Relaxed structures from a DFT study of these cases:
- MoO2Cl2 adsorbed on a full inhibitor layer of (dimethylamino)trimethylsilane (bound by SiMe3(NMe2) + H* → SiC3H9* + C2H7N; 3.4 per nm²) on Si(100)-(2×1), with one OH and one H on each dimer, and every OH on the same side of the row
- the reaction O-[C3H9Si]* + MoO2Cl2 → O-MoOCl2(O[C3H9Si])* at a full inhibitor layer of (dimethylamino)trimethylsilane (bound by SiMe3(NMe2) + H* → SiC3H9* + C2H7N; 3.4 per nm²) on Si(100)-(2×1), with one OH and one H on each dimer, and every OH on the same side of the row
- MoO2Cl2 adsorbed on a full inhibitor layer of (dimethylamino)trimethylsilane (bound by SiMe3(NMe2) + H* → SiC3H9* + C2H7N; 3.4 per nm²), less one molecule per cell, on Si(100)-(2×1), with one OH and one H on each dimer, and every OH on the same side of the row
- the reaction O-H* + MoO2Cl2 → O-MoO2Cl* + HCl at a full inhibitor layer of (dimethylamino)trimethylsilane (bound by SiMe3(NMe2) + H* → SiC3H9* + C2H7N; 3.4 per nm²), less one molecule per cell, on Si(100)-(2×1), with one OH and one H on each dimer, and every OH on the same side of the row
- the reaction O-[C3H9Si]* + MoO2Cl2 → O-MoOCl2(O[C3H9Si])* at a full inhibitor layer of (dimethylamino)trimethylsilane (bound by SiMe3(NMe2) + H* → SiC3H9* + C2H7N; 3.4 per nm²), less one molecule per cell, on Si(100)-(2×1), with one OH and one H on each dimer, and every OH on the same side of the row

They can include metastable forms and reference structures, such as a clean host or a free molecule. Learned potentials proposed many of the starting structures, and made any amorphous part.

A slab (C9ClH47MoO6Si59), relaxed in r2SCAN+rVV10 with the first 32 atoms held:
123
Lattice="10.8715 0 0 0 10.8715 0 0 0 30" pbc="T T F"
H 0.806 0.806 6.005
H 6.239 0.804 6
H 1.912 1.912 6.005
H 7.35 1.914 6
H 3.524 3.524 6.005
H 8.957 3.522 6
H 4.63 4.63 6.005
H 10.068 4.632 6
H 0.804 6.239 6
H 6.242 6.242 6.005
H 7.348 7.348 6.005
H 1.914 7.35 6
H 3.522 8.957 6
H 8.959 8.959 6.005
H 4.632 10.068 6
H 10.066 10.066 6.005
Si 0 0 6.928
Si 5.436 0 6.928
Si 2.718 2.718 6.928
Si 8.154 2.718 6.928
Si 0 5.436 6.928
Si 5.436 5.436 6.928
Si 2.718 8.154 6.928
Si 8.154 8.154 6.928
Si 4.077 1.359 8.287
Si 9.513 1.359 8.287
Si 1.359 4.077 8.287
Si 6.795 4.077 8.287
Si 4.077 6.795 8.287
Si 9.513 6.795 8.287
Si 1.359 9.513 8.287
Si 6.795 9.513 8.287
Si 8.129 0.025 9.642
Si 5.46 2.693 9.647
Si 10.851 2.738 9.635
Si 2.695 5.46 9.638
Si 0.014 8.14 9.647
Si 5.416 8.174 9.636
Si 8.176 5.413 9.651
Si 2.742 10.848 9.65
Si 1.348 1.36 10.921
Si 4.073 4.078 10.916
Si 6.793 6.805 10.925
Si 9.502 9.524 10.931
Si 6.798 1.354 11.086
Si 9.518 4.06 11.077
Si 1.359 6.796 11.069
Si 4.095 9.507 11.077
Si 2.716 2.715 12.232
Si 5.438 5.431 12.234
Si 10.86 0.014 12.254
Si 8.141 8.169 12.255
Si 8.177 2.691 12.486
Si 0.011 5.425 12.458
Si 2.73 8.146 12.461
Si 5.462 10.847 12.49
Si 4.006 1.404 13.692
Si 1.42 3.998 13.73
Si 6.752 4.143 13.696
Si 4.155 6.73 13.728
Si 9.447 6.848 13.684
Si 1.308 9.584 13.69
Si 9.584 1.277 13.793
Si 6.881 9.443 13.799
Si 2.202 0.513 14.91
Si 4.975 3.176 14.874
Si 3.279 4.873 14.887
Si 7.655 5.946 14.905
Si 10.422 8.606 14.881
Si 0.526 2.214 14.994
Si 5.951 7.612 14.979
Si 8.721 10.312 15.037
H 8.248 3.267 16.014
H 4.866 10.729 15.989
H 10.562 5.56 16.243
H 10.855 8.172 16.238
H 2.634 8.477 16.186
H 2.518 0.193 16.324
H 5.287 2.845 16.299
H 7.98 5.645 16.321
O 2.953 5.131 16.524
O 0.272 2.565 16.576
O 5.591 7.834 16.559
O 8.433 10.628 16.622
C 5.129 10.566 17.038
C 8.403 3.069 17.079
H 6.2 10.747 17.127
H 8.184 2.013 17.236
C 2.894 8.462 17.248
C 10.573 5.268 17.296
Si 4.692 8.829 17.538
H 4.602 0.45 17.622
Si 10.156 3.475 17.556
H 7.669 3.664 17.628
H 0.686 5.512 17.699
H 2.594 7.497 17.657
H 9.245 7.778 17.692
H 2.293 9.226 17.743
H 9.843 5.887 17.82
H 0.375 9.679 17.779
H 0.159 0.54 18.004
H 7.538 8.033 18.024
Mo 3.677 4.673 18.168
O 5.34 4.963 18.194
Si 8.881 10.145 18.155
C 8.544 8.324 18.325
C 10.708 10.431 18.356
Cl 3.232 2.517 18.709
H 6.832 0.165 19.277
C 10.485 3.085 19.346
O 2.97 5.664 19.336
C 5.095 8.47 19.317
C 7.911 0.262 19.403
H 8.154 1.324 19.377
H 8.703 7.989 19.354
H 0.142 10.322 19.401
H 5.046 7.396 19.514
H 10.427 2.024 19.588
H 6.078 8.826 19.621
H 0.594 3.449 19.657
H 9.737 3.605 19.954
H 4.35 8.952 19.957
H 8.158 10.766 20.404

A slab (C9H48O4Si59), relaxed in r2SCAN+rVV10 with the first 32 atoms held:
120
Lattice="10.8715 0 0 0 10.8715 0 0 0 27.5" pbc="T T F"
H 0.806 0.806 6.005
H 6.239 0.804 6
H 1.912 1.912 6.005
H 7.35 1.914 6
H 3.524 3.524 6.005
H 8.957 3.522 6
H 4.63 4.63 6.005
H 10.068 4.632 6
H 0.804 6.239 6
H 6.242 6.242 6.005
H 7.348 7.348 6.005
H 1.914 7.35 6
H 3.522 8.957 6
H 8.959 8.959 6.005
H 4.632 10.068 6
H 10.066 10.066 6.005
Si 0 0 6.928
Si 5.436 0 6.928
Si 2.718 2.718 6.928
Si 8.154 2.718 6.928
Si 0 5.436 6.928
Si 5.436 5.436 6.928
Si 2.718 8.154 6.928
Si 8.154 8.154 6.928
Si 4.077 1.359 8.287
Si 9.513 1.359 8.287
Si 1.359 4.077 8.287
Si 6.795 4.077 8.287
Si 4.077 6.795 8.287
Si 9.513 6.795 8.287
Si 1.359 9.513 8.287
Si 6.795 9.513 8.287
Si 8.132 0.024 9.646
Si 5.457 2.7 9.646
Si 10.851 2.74 9.636
Si 8.174 5.415 9.646
Si 2.691 5.461 9.646
Si 0.017 8.137 9.648
Si 5.415 8.172 9.637
Si 2.743 10.842 9.642
Si 1.355 1.352 10.908
Si 4.074 4.082 10.924
Si 6.79 6.798 10.924
Si 9.51 9.519 10.934
Si 6.799 1.365 11.081
Si 9.521 4.077 11.072
Si 1.352 6.798 11.084
Si 4.08 9.497 11.074
Si 0.007 0.008 12.25
Si 2.719 2.698 12.223
Si 5.434 5.44 12.249
Si 8.149 8.152 12.249
Si 8.181 2.716 12.474
Si 10.868 5.433 12.483
Si 2.725 8.14 12.483
Si 5.447 10.853 12.459
Si 4.011 1.395 13.691
Si 1.426 3.98 13.708
Si 6.757 4.157 13.704
Si 9.429 6.862 13.737
Si 6.871 9.454 13.737
Si 1.307 9.587 13.719
Si 9.596 1.295 13.752
Si 4.138 6.712 13.76
Si 2.227 0.507 14.942
Si 4.995 3.16 14.871
Si 3.265 4.816 14.902
Si 7.602 5.973 14.949
Si 10.383 8.662 14.909
Si 0.518 2.218 14.994
Si 5.902 7.703 14.978
Si 8.675 10.365 14.971
H 10.288 5.412 15.935
H 2.625 0.158 16.341
H 5.324 2.819 16.294
H 2.524 7.49 16.32
H 10.779 8.319 16.304
H 7.92 5.585 16.355
O 0.146 2.609 16.537
O 2.823 4.948 16.5
O 5.49 8.204 16.498
O 8.301 10.752 16.517
H 0.862 5.849 16.842
C 10.73 5.446 16.934
H 3.55 5.066 17.118
C 2.762 7.893 17.304
H 2.511 8.957 17.298
H 5.382 5.353 17.428
H 10.122 6.132 17.526
H 8.3 3.175 17.622
Si 10.715 3.755 17.692
Si 4.554 7.726 17.777
H 9.201 7.975 17.87
H 7.442 8.105 17.852
H 2.107 7.401 18.028
Si 8.528 10.333 18.1
H 0.107 10.091 18.178
H 10.536 0.918 18.295
C 5.138 6.008 18.271
C 8.349 8.488 18.319
C 9.019 3.441 18.401
H 6.237 0.15 18.587
H 2.127 3.636 18.617
C 10.259 10.788 18.621
H 6.071 6.112 18.833
H 8.65 4.343 18.898
H 4.432 5.493 18.932
C 7.206 0.379 19.032
H 7.344 1.457 18.969
C 1.122 3.571 19.036
H 9.036 2.639 19.139
H 4.454 9.828 19.1
C 4.795 8.806 19.271
H 8.33 8.225 19.381
H 1.027 2.611 19.549
H 5.823 8.837 19.628
H 10.373 10.732 19.707
H 1.011 4.361 19.784
H 7.167 0.1 20.087
H 4.176 8.39 20.074

A slab (C9Cl2H48MoO6Si59), relaxed in r2SCAN+rVV10 with the first 32 atoms held:
125
Lattice="10.8715 0 0 0 10.8715 0 0 0 30" pbc="T T F"
H 0.806 0.806 6.005
H 6.239 0.804 6
H 1.912 1.912 6.005
H 7.35 1.914 6
H 3.524 3.524 6.005
H 8.957 3.522 6
H 4.63 4.63 6.005
H 10.068 4.632 6
H 0.804 6.239 6
H 6.242 6.242 6.005
H 7.348 7.348 6.005
H 1.914 7.35 6
H 3.522 8.957 6
H 8.959 8.959 6.005
H 4.632 10.068 6
H 10.066 10.066 6.005
Si 0 0 6.928
Si 5.436 0 6.928
Si 2.718 2.718 6.928
Si 8.154 2.718 6.928
Si 0 5.436 6.928
Si 5.436 5.436 6.928
Si 2.718 8.154 6.928
Si 8.154 8.154 6.928
Si 4.077 1.359 8.287
Si 9.513 1.359 8.287
Si 1.359 4.077 8.287
Si 6.795 4.077 8.287
Si 4.077 6.795 8.287
Si 9.513 6.795 8.287
Si 1.359 9.513 8.287
Si 6.795 9.513 8.287
Si 8.132 0.024 9.642
Si 5.464 2.692 9.65
Si 10.85 2.74 9.638
Si 8.167 5.425 9.649
Si 2.693 5.454 9.638
Si 5.416 8.178 9.639
Si 2.751 10.839 9.639
Si 0.01 8.137 9.653
Si 1.362 1.346 10.898
Si 4.077 4.079 10.917
Si 6.793 6.82 10.936
Si 9.49 9.517 10.94
Si 6.811 1.355 11.09
Si 9.509 4.076 11.066
Si 1.349 6.781 11.07
Si 4.096 9.511 11.083
Si 2.729 2.685 12.214
Si 5.434 5.445 12.233
Si 0.013 10.868 12.232
Si 8.131 8.18 12.295
Si 2.726 8.13 12.445
Si 8.177 2.723 12.486
Si 10.853 5.424 12.472
Si 5.478 10.851 12.496
Si 9.616 1.291 13.741
Si 4.044 1.416 13.697
Si 1.426 3.973 13.679
Si 6.734 4.165 13.704
Si 4.133 6.722 13.723
Si 9.432 6.861 13.734
Si 1.298 9.543 13.678
Si 6.874 9.464 13.852
Si 2.292 0.413 14.879
Si 0.619 2.139 14.937
Si 4.941 3.234 14.888
Si 3.196 4.898 14.892
Si 7.606 5.974 14.933
Si 10.4 8.635 14.929
Si 5.853 7.665 15.039
Si 8.756 10.391 15.024
H 2.422 7.759 16.207
H 2.644 0.008 16.264
H 5.346 2.931 16.284
H 8.009 5.601 16.312
H 10.774 8.274 16.325
O 2.681 5.257 16.421
O 8.614 0.023 16.581
O 0.358 2.44 16.563
O 5.35 8.03 16.556
H 5.401 10.416 16.836
H 6.157 1.133 16.957
H 2.777 4.512 17.037
H 10.408 5.074 17.006
H 7.755 3.161 17.111
H 7.899 8.018 17.09
C 2.57 7.994 17.261
H 2.304 9.042 17.42
C 5.996 0.189 17.483
H 4.923 5.276 17.638
Cl 3.028 2.437 17.712
H 6.9 4.519 17.845
H 1.863 7.379 17.82
Si 4.318 7.696 17.826
Si 7.692 10.399 17.879
C 10.162 5.392 18.023
H 9.673 6.365 17.953
C 8.014 8.563 18.029
C 7.531 3.659 18.058
H 9.058 8.469 18.344
H 5.41 0.418 18.372
Mo 0.758 2.134 18.36
C 4.735 5.985 18.444
O 0.755 0.486 18.601
H 0.229 5.534 18.569
H 6.952 2.97 18.677
H 7.394 8.065 18.776
O 9.98 2.712 18.905
Si 9.101 4.151 18.916
H 3.927 5.577 19.057
H 5.628 6.031 19.074
H 4.116 9.808 19.145
C 4.546 8.819 19.301
C 8.267 0.231 19.5
H 8.076 1.294 19.618
H 9.328 0.049 19.676
H 5.57 8.934 19.654
H 3.979 8.349 20.113
Cl 1.545 3.133 20.335
H 7.709 10.58 20.285
C 8.82 4.641 20.683
H 8.224 5.556 20.727
H 8.284 3.863 21.23
H 9.766 4.828 21.193
